Relaxed surfaces of LaSCl (P4/nmm)

Miller indices refer to the conventional cell with roughly a = 4.9 Å, c = 6.7 Å. A slab's termination, or an adsorbate's site, needn't be the most stable one. Unless it was free, the lattice is the bulk crystal's, which may come from another functional.

A (101) slab (8 Cl, 8 La and 8 S atoms), relaxed in r2SCAN:
24
Lattice="4.8728 0 0 0 8.4709 0 0 0 29.5906" pbc="T T F"
Cl 1.218 0.684 7.8
S 3.655 5.008 7.769
La 1.218 6.145 8.775
La 3.655 2.383 8.954
S 1.218 3.555 9.835
Cl 3.655 7.801 9.868
S 3.655 2.184 11.804
Cl 1.218 6.38 11.796
La 1.218 3.376 12.68
La 3.655 8.027 12.925
S 1.218 0.751 13.795
Cl 3.655 5.011 13.803
Cl 1.218 3.583 15.787
S 3.655 7.843 15.796
La 1.218 0.568 16.666
La 3.655 5.218 16.91
Cl 3.655 2.214 17.795
S 1.218 6.411 17.786
Cl 1.218 0.794 19.722
S 3.655 5.039 19.755
La 1.218 6.211 20.637
La 3.655 2.45 20.815
S 1.218 3.587 21.821
Cl 3.655 7.911 21.791

A (001) slab (4 Cl, 4 La and 4 S atoms), relaxed in r2SCAN:
12
Lattice="4.8728 0 0 0 4.8728 0 0 0 29.4981" pbc="T T F"
Cl 3.655 1.218 8.078
La 1.218 1.218 9.768
S 1.218 3.655 11.077
S 3.655 1.218 11.444
La 3.655 3.655 12.766
Cl 1.218 3.655 14.57
Cl 3.655 1.218 14.928
La 1.218 1.218 16.732
S 1.218 3.655 18.055
S 3.655 1.218 18.421
La 3.655 3.655 19.73
Cl 1.218 3.655 21.42

A (201) slab (10 Cl, 10 La and 10 S atoms), relaxed in r2SCAN:
30
Lattice="4.8728 0 0 0 14.6898 0 0 0 27.1323" pbc="T T F"
S 3.655 14.136 7.806
La 1.218 0.77 8.602
Cl 1.218 10.076 8.931
Cl 3.655 2.696 8.953
La 3.655 11.975 9.648
S 3.655 6.301 10.017
S 1.218 13.307 10.217
La 1.218 7.564 10.766
Cl 1.218 1.989 11.272
Cl 3.655 9.449 11.338
La 3.655 4.058 11.719
S 1.218 5.31 12.436
S 3.655 12.71 12.425
La 1.218 14.073 12.979
Cl 3.655 1.278 13.564
Cl 1.218 8.562 13.568
La 3.655 10.457 14.154
S 3.655 4.53 14.697
S 1.218 11.821 14.707
La 1.218 5.782 15.413
Cl 1.218 0.392 15.795
Cl 3.655 7.852 15.86
La 3.655 2.277 16.367
S 3.655 11.224 16.916
S 1.218 3.539 17.115
La 1.218 12.556 17.484
Cl 1.218 7.145 18.179
Cl 3.655 14.455 18.202
La 3.655 9.071 18.531
S 1.218 10.394 19.326
